Relaxed crystal structures

CeIrIn5 (P4/mmm), relaxed in r2SCAN:
{"group": "P4/mmm", "cell": {"a": 4.698, "c": 7.506}, "sites": [["Ce", "1a", 0, 0, 0], ["Ir", "1b", 0, 0, 0.5], ["In", "1c", 0.5, 0.5, 0], ["In", "4i", 0, 0.5, 0.3042]]}

LuIrIn5 (P4/mmm), relaxed in r2SCAN:
{"group": "P4/mmm", "cell": {"a": 4.621, "c": 7.36}, "sites": [["Lu", "1a", 0, 0, 0], ["Ir", "1b", 0, 0, 0.5], ["In", "1c", 0.5, 0.5, 0], ["In", "4i", 0, 0.5, 0.2979]]}

LuIrIn5 (P4/mmm), relaxed in PBE:
{"group": "P4/mmm", "cell": {"a": 4.675, "c": 7.431}, "sites": [["Lu", "1a", 0, 0, 0], ["Ir", "1b", 0, 0, 0.5], ["In", "1c", 0.5, 0.5, 0], ["In", "4i", 0, 0.5, 0.2978]]}

LaRhTl5 (P4/mmm), relaxed in r2SCAN:
{"group": "P4/mmm", "cell": {"a": 4.825, "c": 7.811}, "sites": [["La", "1a", 0, 0, 0], ["Rh", "1b", 0, 0, 0.5], ["Tl", "1c", 0.5, 0.5, 0], ["Tl", "4i", 0, 0.5, 0.3062]]}

YRhTl5 (P4/mmm), relaxed in r2SCAN:
{"group": "P4/mmm", "cell": {"a": 4.756, "c": 7.663}, "sites": [["Y", "1a", 0, 0, 0], ["Rh", "1b", 0, 0, 0.5], ["Tl", "1c", 0.5, 0.5, 0], ["Tl", "4i", 0, 0.5, 0.3005]]}

CeRhTl5 (P4/mmm), relaxed in r2SCAN:
{"group": "P4/mmm", "cell": {"a": 4.812, "c": 7.71}, "sites": [["Ce", "1a", 0, 0, 0], ["Rh", "1b", 0, 0, 0.5], ["Tl", "1c", 0.5, 0.5, 0], ["Tl", "4i", 0, 0.5, 0.3036]]}

LuIrIn5 (I4mm), no spin, relaxed in r2SCAN:
{"group": "I4mm", "cell": {"a": 4.468, "c": 16.073}, "sites": [["Lu", "2a", 0, 0, 0], ["Ir", "2a", 0, 0, 0.234], ["In", "2a", 0, 0, 0.4954], ["In", "4b", 0, 0.5, 0.1419], ["In", "4b", 0, 0.5, 0.3399]]}

GdRhTl5 (P4/mmm), relaxed in r2SCAN:
{"group": "P4/mmm", "cell": {"a": 4.767, "c": 7.677}, "sites": [["Gd", "1a", 0, 0, 0], ["Rh", "1b", 0, 0, 0.5], ["Tl", "1c", 0.5, 0.5, 0], ["Tl", "4i", 0, 0.5, 0.3012]]}

LuCoIn5 (P4/mmm), relaxed in r2SCAN:
{"group": "P4/mmm", "cell": {"a": 4.518, "c": 7.372}, "sites": [["Lu", "1a", 0, 0, 0], ["Co", "1b", 0, 0, 0.5], ["In", "1c", 0.5, 0.5, 0], ["In", "4i", 0, 0.5, 0.3049]]}
